Relaxed point defects in Pb3SnTe4 (P4/mmm)

Each is one defect in a periodic cell, named by the atoms that it adds and removes. Nearby atoms may have rearranged, and its site needn't be the most stable one. Unless it was free, the lattice is the bulk crystal's, which may come from another functional.

One interstitial H atom (HPb18Sn6Te24, charge -1), loosely relaxed in r2SCAN+rVV10:
49
Lattice="-9.127 4.5635 0 -9.127 -9.127 0 4.5635 0 12.9044" pbc="T T T"
Pb -9.137 -4.559 0.005
Pb -4.629 -4.608 0.003
Te -11.341 -2.283 0.01
Te -6.771 -2.277 0.025
Te -11.39 2.24 0.033
Te -6.792 2.278 0.037
Te -11.346 -6.839 0.056
Te -15.948 -2.321 0.062
Te -13.464 -4.525 3.077
Pb -11.425 -6.865 3.249
Pb -6.871 -2.283 3.232
Pb -2.383 -2.322 3.206
Pb -11.348 -2.239 3.235
Te -0.098 -0.084 3.228
Pb -6.885 -7.017 3.33
Te -9.044 -4.608 3.29
Te -4.575 -4.641 3.324
Te -9.033 0.048 3.303
Te -4.542 -0.005 3.312
Pb -6.856 2.377 3.264
H -15.862 -4.455 4.945
Sn -14.342 -4.535 6.045
Sn -0.08 0.036 6.329
Sn -9.328 -4.543 6.406
Sn -4.67 -0.07 6.44
Sn -9.285 -0.049 6.435
Sn -4.624 -4.485 6.462
Te -11.384 -2.262 6.464
Te -6.764 -2.288 6.47
Te -2.073 -2.221 6.472
Te -6.789 2.02 6.54
Te -2.166 2.22 6.469
Te -6.771 -6.508 6.597
Te -9.056 -4.556 9.622
Pb -11.461 -2.307 9.647
Pb -2.303 2.304 9.631
Pb -6.817 -6.803 9.705
Te -13.664 -4.591 9.651
Te -4.454 -4.526 9.7
Pb -6.854 -2.266 9.65
Pb -2.247 -2.236 9.653
Te -9.087 -0.041 9.7
Te -4.486 0 9.694
Te 0.1 0.031 9.674
Pb -6.884 2.266 9.657
Pb -9.157 -4.559 12.802
Pb -4.628 4.54 12.771
Pb -4.592 0.005 12.894
Pb -0.029 0.027 12.864

One interstitial H atom (HPb18Sn6Te24, charge +2, atomic moments summing to 0.7 μB), loosely relaxed in r2SCAN+rVV10:
49
Lattice="-9.127 4.5635 0 -9.127 -9.127 0 4.5635 0 12.9044" pbc="T T T"
Pb -18.192 -4.569 0.113
Pb -13.632 -4.576 0.084
Pb -9.073 -4.569 0.097
Pb -13.619 -0.004 0.096
Pb -9.073 -0.007 0.076
Pb -4.519 -0.005 0.091
Pb -6.78 -6.848 3.198
Pb -11.373 -2.307 3.232
Pb -2.226 -2.298 3.191
Te -9.167 -0.002 3.247
Te -4.592 0.011 3.237
Pb -6.811 2.254 3.237
Pb -11.365 -6.858 3.264
Te -13.728 -4.563 3.258
Te -9.157 -4.552 3.25
Te -4.588 -4.541 3.262
Pb -6.799 -2.295 3.275
Te -0.031 0.023 3.305
H -7.877 -7.986 6.449
Te -6.733 -6.528 6.422
Te -11.49 -2.307 6.445
Te -2.404 -2.231 6.431
Te -6.981 2.232 6.441
Sn -13.51 -4.598 6.539
Sn -9.019 -4.505 6.544
Te -6.959 -2.25 6.459
Sn -8.955 -0.061 6.533
Sn -4.467 0.029 6.536
Te -2.377 2.291 6.45
Sn -4.272 -4.609 6.578
Sn -0.063 -0.336 6.565
Te -0.007 -0.021 9.546
Te -13.692 -4.577 9.588
Te -9.125 -4.575 9.583
Te -4.555 -4.571 9.574
Te -9.134 -0.012 9.577
Te -4.565 -0.008 9.573
Pb -11.325 -2.323 9.747
Pb -6.772 -2.31 9.746
Pb -6.763 2.247 9.732
Pb -2.207 2.251 9.744
Pb -6.764 -6.876 9.758
Pb -2.21 -2.319 9.797
Te -6.873 -6.83 12.868
Te -2.307 -6.82 12.876
Te -6.878 -2.267 12.887
Te -2.315 -2.264 12.896
Te 2.25 -2.251 12.871
Te -2.319 2.297 12.887

One interstitial H atom (HPb36Sn12Te48, charge +1), relaxed in r2SCAN+rVV10:
97
Lattice="-9.127 0 12.9044 -4.5635 9.127 -12.9044 -4.5635 -9.127 -12.9044" pbc="T T T"
Te -9.17 0.009 -22.497
Te -6.942 -2.259 -19.349
Sn -9.306 -0.339 -19.341
H -8.055 1.278 -19.345
Te -13.723 0.031 -16.174
Te -9.172 0.012 -16.214
Pb -11.45 -2.286 -16.084
Pb -6.876 -2.276 -16.108
Pb -11.426 2.296 -16.128
Pb -6.853 2.296 -16.096
Te -6.876 -6.827 -12.892
Pb -9.151 -4.561 -12.883
Pb -4.583 -4.553 -12.889
Te -11.45 -2.269 -12.892
Te -6.882 -2.267 -12.894
Pb -13.711 0.007 -12.885
Pb -9.156 -0.007 -12.89
Pb -4.585 -0.002 -12.883
Te -11.445 2.299 -12.906
Te -6.88 2.299 -12.896
Pb -9.152 4.565 -12.891
Pb -4.578 4.574 -12.88
Te -6.881 6.862 -12.897
Pb -6.863 -6.837 -9.658
Pb -16.001 -2.281 -9.669
Pb -11.432 -2.284 -9.652
Pb -6.872 -2.279 -9.666
Pb -15.984 2.293 -9.692
Pb -11.439 2.279 -9.677
Pb -6.872 2.281 -9.662
Pb -6.885 6.839 -9.693
Te -9.162 -4.551 -9.628
Te -13.727 -4.55 -9.625
Te -4.597 -4.546 -9.628
Te -13.727 0.01 -9.631
Te -9.163 0.014 -9.638
Te -4.602 0.015 -9.625
Te -9.169 4.572 -9.626
Te -4.604 4.578 -9.629
Sn -9.084 -9.06 -6.434
Te -11.454 -6.812 -6.445
Te -6.882 -6.808 -6.442
Sn -13.675 -4.617 -6.435
Sn -9.095 -4.616 -6.43
Sn -4.551 -4.5 -6.438
Te -11.46 -2.258 -6.44
Te -6.885 -2.255 -6.444
Te -2.327 -2.241 -6.449
Sn -13.675 -0.075 -6.434
Sn -9.112 -0.047 -6.429
Sn -4.544 -0.038 -6.436
Te -11.478 2.316 -6.441
Te -6.915 2.297 -6.444
Te -2.327 2.303 -6.442
Te -15.849 2.507 -6.45
Sn -9.163 4.414 -6.441
Sn -4.552 4.479 -6.433
Sn -13.501 4.721 -6.417
Te -6.978 6.818 -6.442
Te -11.424 6.916 -6.445
Te -13.728 -4.544 -3.266
Te -9.163 -4.548 -3.264
Te -4.595 -4.539 -3.27
Te -13.727 0.012 -3.263
Te -9.168 0.019 -3.268
Te -4.604 0.021 -3.265
Te -13.715 4.597 -3.272
Te -9.174 4.576 -3.266
Te -4.607 4.581 -3.267
Pb -11.438 -6.83 -3.21
Pb -11.431 -2.28 -3.211
Pb -6.873 -2.272 -3.218
Pb -2.308 -2.263 -3.217
Pb -11.443 2.281 -3.2
Pb -6.878 2.291 -3.217
Pb -2.312 2.293 -3.207
Pb -11.422 6.872 -3.192
Te -11.443 -6.826 0.009
Pb -9.143 -4.551 0.025
Te -11.443 -2.266 0.008
Te -6.881 -2.261 0.002
Pb -9.156 0.005 0.015
Pb -4.586 0.015 0.012
Pb -0.027 -0.001 0.029
Te -11.448 2.295 0.014
Te -6.886 2.299 0.004
Pb -9.162 4.562 0.018
Te -11.444 6.866 0.01
Pb -11.432 -2.276 3.225
Pb -6.86 -2.267 3.218
Pb -11.44 2.286 3.241
Pb -6.874 2.29 3.227
Te -9.157 -4.539 3.283
Te -9.164 0.016 3.281
Te -4.597 0.022 3.281
Sn -9.122 0.005 6.47
Te -9.163 0.023 9.651
